Relaxed crystal structures

Ho3Cu4Sn4 (C2/m), relaxed in r2SCAN:
{"group": "C2/m", "cell": {"a": 16.083, "b": 4.419, "c": 6.909, "beta": 114.86}, "sites": [["Ho", "2a", 0, 0, 0], ["Ho", "4i", 0.1311, 0, 0.6425], ["Cu", "4i", 0.3187, 0, 0.6258], ["Cu", "4i", 0.339, 0, 0.0199], ["Sn", "4i", 0.2166, 0, 0.2024], ["Sn", "4i", 0.492, 0, 0.6948]]}

La3Cu4Pb4 (Immm), relaxed in r2SCAN:
{"group": "Immm", "cell": {"a": 15.48, "b": 7.174, "c": 4.745}, "sites": [["La", "2a", 0, 0, 0], ["La", "4f", 0.1356, 0.5, 0], ["Cu", "8n", 0.3344, 0.3243, 0], ["Pb", "4e", 0.218, 0, 0], ["Pb", "4h", 0, 0.2965, 0.5]]}

Pd3Pt4Cu4 (R-3m), relaxed in r2SCAN:
{"group": "R-3m", "cell": {"a": 2.727, "c": 71.646}, "sites": [["Pd", "3a", 0, 0, 0], ["Pt", "6c", 0, 0, 0.0917], ["Pd", "6c", 0, 0, 0.183], ["Cu", "6c", 0, 0, 0.2712], ["Pt", "6c", 0, 0, 0.3661], ["Cu", "6c", 0, 0, 0.4546]]}

Pd4Pt3Cu4 (Immm), relaxed in r2SCAN:
{"group": "Immm", "cell": {"a": 2.724, "b": 3.725, "c": 30.171}, "sites": [["Pt", "2a", 0, 0, 0], ["Pd", "4i", 0, 0, 0.0886], ["Cu", "4i", 0, 0, 0.1812], ["Pd", "4i", 0, 0, 0.2742], ["Pt", "4i", 0, 0, 0.3626], ["Cu", "4i", 0, 0, 0.4557]]}

Pd4Pt3Cu4 (C2/m), relaxed in r2SCAN:
{"group": "C2/m", "cell": {"a": 9.003, "b": 2.714, "c": 12.551, "beta": 88.76}, "sites": [["Pt", "2a", 0, 0, 0], ["Cu", "4i", 0.2741, 0, 0.0884], ["Pt", "4i", 0.5516, 0, 0.1813], ["Pd", "4i", 0.8167, 0, 0.2725], ["Cu", "4i", 0.0906, 0, 0.3624], ["Pd", "4i", 0.3673, 0, 0.4576]]}

Pd4Pt3Cu4 (C2/m), relaxed in LDA:
{"group": "C2/m", "cell": {"a": 8.842, "b": 2.676, "c": 12.365, "beta": 88.83}, "sites": [["Pt", "2a", 0, 0, 0], ["Cu", "4i", 0.2735, 0, 0.0888], ["Pt", "4i", 0.5502, 0, 0.1822], ["Pd", "4i", 0.816, 0, 0.2731], ["Cu", "4i", 0.0906, 0, 0.3634], ["Pd", "4i", 0.3668, 0, 0.4571]]}

Tl3Cu4Te4 (I4/mmm), no spin, relaxed in r2SCAN:
{"group": "I4/mmm", "cell": {"a": 4.12, "c": 33.651}, "sites": [["Tl", "2a", 0, 0, 0], ["Tl", "4e", 0, 0, 0.2897], ["Cu", "8g", 0, 0.5, 0.1114], ["Te", "4e", 0, 0, 0.162], ["Te", "4e", 0, 0, 0.4363]]}

Pd4Pt3Cu4 (R-3m), relaxed in r2SCAN:
{"group": "R-3m", "cell": {"a": 2.731, "c": 71.194}, "sites": [["Pt", "3a", 0, 0, 0], ["Cu", "6c", 0, 0, 0.089], ["Pd", "6c", 0, 0, 0.1828], ["Pt", "6c", 0, 0, 0.274], ["Cu", "6c", 0, 0, 0.363], ["Pd", "6c", 0, 0, 0.4516]]}

Pd4Pt3Cu4 (C2/m), relaxed in r2SCAN:
{"group": "C2/m", "cell": {"a": 8.85, "b": 2.714, "c": 12.761, "beta": 89.59}, "sites": [["Pt", "2a", 0, 0, 0], ["Cu", "4i", 0.2753, 0, 0.0902], ["Pt", "4i", 0.5506, 0, 0.1786], ["Cu", "4i", 0.8248, 0, 0.2669], ["Pd", "4i", 0.0997, 0, 0.3574], ["Pd", "4i", 0.366, 0, 0.4508]]}

Pd4Pt3Cu4 (C2/m), relaxed in r2SCAN:
{"group": "C2/m", "cell": {"a": 11.627, "b": 2.726, "c": 11.163, "beta": 120.09}, "sites": [["Pt", "2a", 0, 0, 0], ["Cu", "4i", 0.1764, 0, 0.2687], ["Pd", "4i", 0.3648, 0, 0.5499], ["Pt", "4i", 0.5536, 0, 0.825], ["Cu", "4i", 0.7252, 0, 0.091], ["Pd", "4i", 0.8964, 0, 0.3561]]}
